Relaxed structures: Pm-3m KMgF3(100) on P-4m2 AlGaAs2(100) [zincblende (110)]

3 cells of KMgF3(100) on 2 of AlGaAs2(100), with [010] along [010]; the film is strained by +1.2% and −4.3% in the plane and +1.2% along its normal. The learned potential PET-MAD placed the film on the substrate, for up to three pairs of terminations. DFT then relaxed up to 6 Å on each side of the interface, with the rest of the substrate held and the rest of the film rigid, and the same atoms of each slab alone.

The interface (12 Al, 24 As, 45 F, 12 Ga, 15 K and 15 Mg atoms), relaxed in r2SCAN+rVV10:
123
Lattice="3.9959 0 0 0 11.3438 0 0 0 56" pbc="T T F"
As 1.995 4.082 6.525
As 1.995 9.754 6.525
Ga 3.993 5.254 7.217
Ga 3.993 10.925 7.217
Al 1.998 2.847 8.657
Al 1.998 8.518 8.657
As 3.994 1.431 8.774
As 3.994 7.103 8.774
As 2.001 4.216 10.729
As 2.001 9.888 10.729
Ga 0.004 5.654 10.773
Ga 0.004 11.325 10.773
As 0 1.421 12.751
Al 1.998 2.836 12.751
As 0 7.093 12.751
Al 1.998 8.508 12.751
Ga 0 0 14.749
As 1.998 4.251 14.749
Ga 0 5.672 14.749
As 1.998 9.923 14.749
As 0 1.421 16.747
Al 1.998 2.836 16.747
As 0 7.093 16.747
Al 1.998 8.508 16.747
Ga 0 0 18.745
As 1.998 4.251 18.745
Ga 0 5.672 18.745
As 1.998 9.923 18.745
As 0 1.421 20.743
Al 1.998 2.836 20.743
As 0 7.093 20.743
Al 1.998 8.508 20.743
Ga 0 0 22.741
As 1.998 4.251 22.741
Ga 0 5.672 22.741
As 1.998 9.923 22.741
As 3.994 1.469 24.701
Al 1.996 8.472 24.713
Al 1.996 2.874 24.776
As 3.994 7.031 24.773
As 1.995 10.033 26.618
Ga 3.993 0.098 26.705
Ga 3.993 5.595 26.805
As 1.995 4.161 26.898
Al 1.994 8.27 28.213
Al 1.993 2.51 28.784
As 3.992 7.076 28.755
As 3.991 1.135 28.888
F 1.994 3.333 30.477
Mg 3.977 3.431 31.402
F 3.987 9.137 31.371
Mg 3.987 11.046 31.444
F 3.991 5.266 31.486
Mg 3.987 7.215 31.483
F 1.99 11.077 31.5
F 1.989 7.194 31.572
F 3.99 1.624 31.77
F 3.975 3.529 33.406
K 1.987 9.134 33.385
K 1.987 1.471 33.529
K 1.984 5.422 33.501
F 3.984 7.234 33.488
F 3.985 10.958 33.487
F 3.982 1.566 35.442
F 1.982 3.452 35.433
Mg 3.98 3.459 35.457
F 3.981 5.345 35.479
F 1.984 7.228 35.483
Mg 3.982 7.244 35.479
F 3.982 9.122 35.505
F 1.985 11.023 35.494
Mg 3.983 11.002 35.475
K 1.984 1.563 37.476
F 3.981 3.454 37.476
K 1.984 5.345 37.476
F 3.981 7.235 37.476
K 1.984 9.126 37.476
F 3.981 11.016 37.476
F 3.981 1.563 39.475
F 1.984 3.454 39.475
Mg 3.981 3.454 39.475
F 3.981 5.345 39.475
F 1.984 7.235 39.475
Mg 3.981 7.235 39.475
F 3.981 9.126 39.475
F 1.984 11.016 39.475
Mg 3.981 11.016 39.475
K 1.984 1.563 41.474
F 3.981 3.454 41.474
K 1.984 5.345 41.474
F 3.981 7.235 41.474
K 1.984 9.126 41.474
F 3.981 11.016 41.474
F 3.981 1.563 43.472
F 1.984 3.454 43.472
Mg 3.981 3.454 43.472
F 3.981 5.345 43.472
F 1.984 7.235 43.472
Mg 3.981 7.235 43.472
F 3.981 9.126 43.472
F 1.984 11.016 43.472
Mg 3.981 11.016 43.472
K 1.98 1.559 45.47
F 3.979 3.453 45.477
K 1.98 5.34 45.47
F 3.979 7.234 45.477
K 1.98 9.121 45.47
F 3.979 11.016 45.477
F 3.978 1.563 47.473
F 1.981 3.454 47.476
Mg 3.979 3.454 47.487
F 3.978 5.345 47.473
F 1.981 7.236 47.476
Mg 3.979 7.235 47.487
F 3.978 9.126 47.473
F 1.981 11.017 47.476
Mg 3.979 11.016 47.487
K 1.984 1.563 49.432
K 1.984 5.345 49.432
K 1.984 9.126 49.432
F 3.98 3.455 49.486
F 3.98 7.236 49.486
F 3.98 11.017 49.486

The strained slab of Pm-3m KMgF3(100) alone (45 F, 15 K and 15 Mg atoms), relaxed in r2SCAN+rVV10:
75
Lattice="3.9959 0 0 0 11.3438 0 0 0 32" pbc="T T F"
F 3.972 1.567 6.906
F 3.972 5.348 6.906
F 3.972 9.129 6.906
F 1.978 3.457 7.101
Mg 3.976 3.458 7.131
F 1.978 7.238 7.101
Mg 3.976 7.239 7.131
F 1.978 11.019 7.101
Mg 3.976 11.02 7.131
K 1.98 1.566 9.04
K 1.98 5.347 9.04
K 1.98 9.128 9.04
F 3.976 3.457 9.086
F 3.976 7.238 9.086
F 3.976 11.019 9.086
F 3.976 1.566 11.077
F 1.979 3.457 11.079
Mg 3.978 3.457 11.088
F 3.976 5.347 11.077
F 1.979 7.238 11.079
Mg 3.978 7.238 11.088
F 3.976 9.129 11.077
F 1.979 11.019 11.079
Mg 3.978 11.02 11.088
K 1.98 1.565 13.085
F 3.978 3.456 13.085
K 1.98 5.346 13.085
F 3.978 7.237 13.085
K 1.98 9.128 13.085
F 3.978 11.018 13.085
F 3.978 1.565 15.084
F 1.98 3.456 15.084
Mg 3.978 3.456 15.084
F 3.978 5.346 15.084
F 1.98 7.237 15.084
Mg 3.978 7.237 15.084
F 3.978 9.128 15.084
F 1.98 11.018 15.084
Mg 3.978 11.018 15.084
K 1.98 1.565 17.082
F 3.978 3.456 17.082
K 1.98 5.346 17.082
F 3.978 7.237 17.082
K 1.98 9.128 17.082
F 3.978 11.018 17.082
F 3.978 1.565 19.081
F 1.98 3.456 19.081
Mg 3.978 3.456 19.081
F 3.978 5.346 19.081
F 1.98 7.237 19.081
Mg 3.978 7.237 19.081
F 3.978 9.128 19.081
F 1.98 11.018 19.081
Mg 3.978 11.018 19.081
K 1.976 1.561 21.078
F 3.976 3.455 21.086
K 1.976 5.342 21.078
F 3.976 7.236 21.086
K 1.976 9.123 21.078
F 3.976 11.018 21.086
F 3.975 1.565 23.082
F 1.978 3.457 23.085
Mg 3.976 3.456 23.096
F 3.975 5.347 23.082
F 1.978 7.238 23.085
Mg 3.976 7.237 23.096
F 3.975 9.128 23.082
F 1.978 11.019 23.085
Mg 3.976 11.018 23.096
K 1.98 1.565 25.041
K 1.98 5.347 25.041
K 1.98 9.128 25.041
F 3.976 3.457 25.094
F 3.976 7.238 25.094
F 3.976 11.019 25.094

The interface (12 Al, 24 As, 45 F, 12 Ga, 15 K and 15 Mg atoms), relaxed in r2SCAN+rVV10:
123
Lattice="3.9959 0 0 0 11.3438 0 0 0 56" pbc="T T F"
As 3.987 1.241 6.506
As 3.987 6.913 6.506
Al 1.989 2.427 7.163
Al 1.989 8.099 7.163
Ga 0 0.022 8.653
As 1.997 4.26 8.745
Ga 0 5.694 8.653
As 1.997 9.932 8.745
As 3.993 1.405 10.72
Al 1.996 2.828 10.745
As 3.993 7.076 10.72
Al 1.996 8.499 10.745
Ga 0 0 12.73
As 1.998 4.251 12.73
Ga 0 5.672 12.73
As 1.998 9.923 12.73
As 0 1.421 14.728
Al 1.998 2.836 14.728
As 0 7.093 14.728
Al 1.998 8.508 14.728
Ga 0 0 16.726
As 1.998 4.251 16.726
Ga 0 5.672 16.726
As 1.998 9.923 16.726
As 0 1.421 18.724
Al 1.998 2.836 18.724
As 0 7.093 18.724
Al 1.998 8.508 18.724
Ga 0 0 20.722
As 1.998 4.251 20.722
Ga 0 5.672 20.722
As 1.998 9.923 20.722
As 0 1.421 22.72
Al 1.998 2.836 22.72
As 0 7.093 22.72
Al 1.998 8.508 22.72
Ga 3.995 5.626 24.68
As 1.997 9.963 24.691
Ga 3.995 0.032 24.75
As 1.997 4.189 24.752
As 3.994 7.178 26.589
Al 1.996 8.576 26.694
Al 1.996 2.78 26.804
As 3.994 1.351 26.852
Ga 3.994 5.406 28.177
Ga 3.992 10.965 28.652
As 1.996 4.225 28.765
As 1.994 9.617 28.883
F 3.988 0.5 30.634
Mg 1.988 0.59 31.417
F 1.988 6.29 31.373
F 1.989 2.439 31.503
Mg 1.988 4.376 31.524
Mg 1.988 8.192 31.503
F 3.986 8.22 31.497
F 3.986 4.36 31.57
F 1.988 10.108 31.767
F 1.988 0.675 33.425
K 3.986 6.282 33.422
K 3.987 2.554 33.499
F 1.988 4.396 33.508
F 1.988 8.103 33.508
K 3.985 9.993 33.528
Mg 1.988 0.61 35.475
F 3.986 0.603 35.452
F 1.987 2.496 35.491
Mg 1.988 4.392 35.502
F 3.986 4.379 35.495
F 1.987 6.273 35.521
Mg 1.988 8.156 35.498
F 3.986 8.174 35.504
F 1.987 10.061 35.456
F 1.988 0.605 37.495
K 3.986 2.495 37.495
F 1.988 4.386 37.495
K 3.986 6.276 37.495
F 1.988 8.167 37.495
K 3.986 10.058 37.495
Mg 1.988 0.605 39.493
F 3.986 0.605 39.493
F 1.988 2.495 39.493
Mg 1.988 4.386 39.493
F 3.986 4.386 39.493
F 1.988 6.276 39.493
Mg 1.988 8.167 39.493
F 3.986 8.167 39.493
F 1.988 10.058 39.493
F 1.988 0.605 41.492
K 3.986 2.495 41.492
F 1.988 4.386 41.492
K 3.986 6.276 41.492
F 1.988 8.167 41.492
K 3.986 10.058 41.492
Mg 1.988 0.605 43.491
F 3.986 0.605 43.491
F 1.988 2.495 43.491
Mg 1.988 4.386 43.491
F 3.986 4.386 43.491
F 1.988 6.276 43.491
Mg 1.988 8.167 43.491
F 3.986 8.167 43.491
F 1.988 10.058 43.491
F 1.986 0.604 45.495
K 3.982 2.491 45.488
F 1.986 4.385 45.495
K 3.982 6.272 45.488
F 1.986 8.166 45.495
K 3.982 10.053 45.488
Mg 1.985 0.605 47.505
F 3.983 0.605 47.495
F 1.984 2.495 47.492
Mg 1.985 4.386 47.505
F 3.983 4.386 47.495
F 1.984 6.277 47.492
Mg 1.985 8.167 47.505
F 3.983 8.168 47.495
F 1.984 10.058 47.492
F 1.986 0.606 49.504
K 3.986 2.495 49.45
F 1.986 4.387 49.504
K 3.986 6.277 49.45
F 1.986 8.168 49.504
K 3.986 10.058 49.45

The interface (12 Al, 24 As, 45 F, 12 Ga, 15 K and 15 Mg atoms), relaxed in r2SCAN+rVV10:
123
Lattice="3.9959 0 0 0 11.3438 0 0 0 57.6" pbc="T T F"
As 1.995 4.082 6.915
As 1.995 9.754 6.915
Ga 3.993 5.254 7.607
Ga 3.993 10.925 7.607
Al 1.998 2.847 9.047
Al 1.998 8.518 9.047
As 3.994 1.431 9.165
As 3.994 7.103 9.165
As 2.001 4.216 11.119
As 2.001 9.888 11.119
Ga 0.004 5.654 11.163
Ga 0.004 11.325 11.163
As 0 1.421 13.141
Al 1.998 2.836 13.141
As 0 7.093 13.141
Al 1.998 8.508 13.141
Ga 0 0 15.139
As 1.998 4.251 15.139
Ga 0 5.672 15.139
As 1.998 9.923 15.139
As 0 1.421 17.137
Al 1.998 2.836 17.137
As 0 7.093 17.137
Al 1.998 8.508 17.137
Ga 0 0 19.135
As 1.998 4.251 19.135
Ga 0 5.672 19.135
As 1.998 9.923 19.135
As 0 1.421 21.133
Al 1.998 2.836 21.133
As 0 7.093 21.133
Al 1.998 8.508 21.133
Ga 0 0 23.131
As 1.998 4.251 23.131
Ga 0 5.672 23.131
As 1.998 9.923 23.131
As 0.006 1.401 25.148
Al 2.004 2.833 25.129
As 0.005 7.072 25.15
Al 2.003 8.5 25.12
As 2.009 4.269 27.147
As 2.009 9.92 27.139
Ga 0.011 0.011 27.194
Ga 0.011 5.704 27.213
Al 2.012 8.095 28.737
Al 2.008 2.453 28.755
As 0.009 1.238 29.319
As 0.014 6.9 29.381
F 2.094 2.928 32.412
K 0.096 4.845 32.49
F 2.093 6.739 32.486
F 2.096 10.437 32.495
K 0.102 0.989 32.581
K 0.097 8.595 32.569
Mg 2.097 2.923 34.427
F 2.098 1.03 34.475
F 0.099 2.923 34.451
F 2.097 4.809 34.463
F 0.098 6.696 34.491
Mg 2.096 6.7 34.468
F 2.097 8.588 34.536
F 0.1 10.479 34.51
Mg 2.098 10.476 34.48
K 0.1 1.037 36.489
F 2.098 2.92 36.467
K 0.1 4.803 36.48
F 2.097 6.684 36.485
K 0.1 8.586 36.498
F 2.098 10.494 36.489
F 2.098 1.027 38.485
F 0.1 2.918 38.485
Mg 2.098 2.918 38.485
F 2.098 4.809 38.485
F 0.1 6.699 38.485
Mg 2.098 6.699 38.485
F 2.098 8.59 38.485
F 0.1 10.48 38.485
Mg 2.098 10.48 38.485
K 0.1 1.027 40.484
F 2.098 2.918 40.484
K 0.1 4.809 40.484
F 2.098 6.699 40.484
K 0.1 8.59 40.484
F 2.098 10.48 40.484
F 2.098 1.027 42.483
F 0.1 2.918 42.483
Mg 2.098 2.918 42.483
F 2.098 4.809 42.483
F 0.1 6.699 42.483
Mg 2.098 6.699 42.483
F 2.098 8.59 42.483
F 0.1 10.48 42.483
Mg 2.098 10.48 42.483
K 0.1 1.027 44.482
F 2.098 2.918 44.482
K 0.1 4.809 44.482
F 2.098 6.699 44.482
K 0.1 8.59 44.482
F 2.098 10.48 44.482
F 2.096 1.028 46.488
F 0.099 2.918 46.486
Mg 2.099 2.919 46.48
F 2.096 4.81 46.488
F 0.099 6.7 46.486
Mg 2.099 6.701 46.48
F 2.096 8.591 46.488
F 0.099 10.481 46.486
Mg 2.099 10.482 46.48
K 0.098 1.026 48.524
F 2.098 2.918 48.481
K 0.098 4.808 48.524
F 2.098 6.699 48.481
K 0.098 8.589 48.524
F 2.098 10.481 48.481
Mg 2.097 2.92 50.434
Mg 2.097 6.701 50.434
Mg 2.097 10.483 50.434
F 0.099 2.917 50.461
F 0.099 6.698 50.461
F 0.099 10.479 50.461
F 2.092 1.03 50.66
F 2.092 4.811 50.66
F 2.092 8.592 50.66

The strained slab of Pm-3m KMgF3(100) alone (45 F, 15 K and 15 Mg atoms), relaxed in r2SCAN+rVV10:
75
Lattice="3.9959 0 0 0 11.3438 0 0 0 32" pbc="T T F"
F 2.11 2.919 6.907
F 2.108 6.7 6.907
F 2.109 10.482 6.906
K 0.114 1.028 6.964
K 0.11 4.811 6.965
K 0.112 8.591 6.965
F 2.108 1.029 8.923
F 0.111 2.919 8.914
Mg 2.11 2.919 8.897
F 2.108 4.81 8.923
F 0.111 6.701 8.915
Mg 2.109 6.701 8.898
F 2.108 8.591 8.922
F 0.111 10.482 8.914
Mg 2.109 10.482 8.897
K 0.112 1.029 10.922
F 2.11 2.919 10.914
K 0.113 4.808 10.923
F 2.109 6.7 10.914
K 0.112 8.591 10.923
F 2.109 10.482 10.914
F 2.11 1.028 12.919
F 0.112 2.919 12.919
Mg 2.11 2.919 12.919
F 2.11 4.81 12.919
F 0.112 6.7 12.919
Mg 2.11 6.7 12.919
F 2.11 8.591 12.919
F 0.112 10.481 12.919
Mg 2.11 10.481 12.919
K 0.112 1.028 14.918
F 2.11 2.919 14.918
K 0.112 4.81 14.918
F 2.11 6.7 14.918
K 0.112 8.591 14.918
F 2.11 10.481 14.918
F 2.11 1.028 16.917
F 0.112 2.919 16.917
Mg 2.11 2.919 16.917
F 2.11 4.81 16.917
F 0.112 6.7 16.917
Mg 2.11 6.7 16.917
F 2.11 8.591 16.917
F 0.112 10.481 16.917
Mg 2.11 10.481 16.917
K 0.112 1.028 18.916
F 2.11 2.919 18.916
K 0.112 4.81 18.916
F 2.11 6.7 18.916
K 0.112 8.591 18.916
F 2.11 10.481 18.916
F 2.107 1.029 20.922
F 0.111 2.919 20.92
Mg 2.11 2.92 20.913
F 2.107 4.811 20.922
F 0.111 6.701 20.92
Mg 2.11 6.701 20.913
F 2.107 8.592 20.922
F 0.111 10.482 20.92
Mg 2.11 10.483 20.913
F 2.109 2.919 22.916
F 2.109 6.7 22.916
F 2.109 10.482 22.916
K 0.109 1.027 22.958
K 0.109 4.808 22.958
K 0.109 8.59 22.958
F 0.111 2.918 24.895
Mg 2.108 2.921 24.868
F 0.111 6.699 24.895
Mg 2.108 6.702 24.868
F 0.111 10.48 24.895
Mg 2.108 10.484 24.868
F 2.103 1.031 25.094
F 2.103 4.812 25.094
F 2.103 8.593 25.094
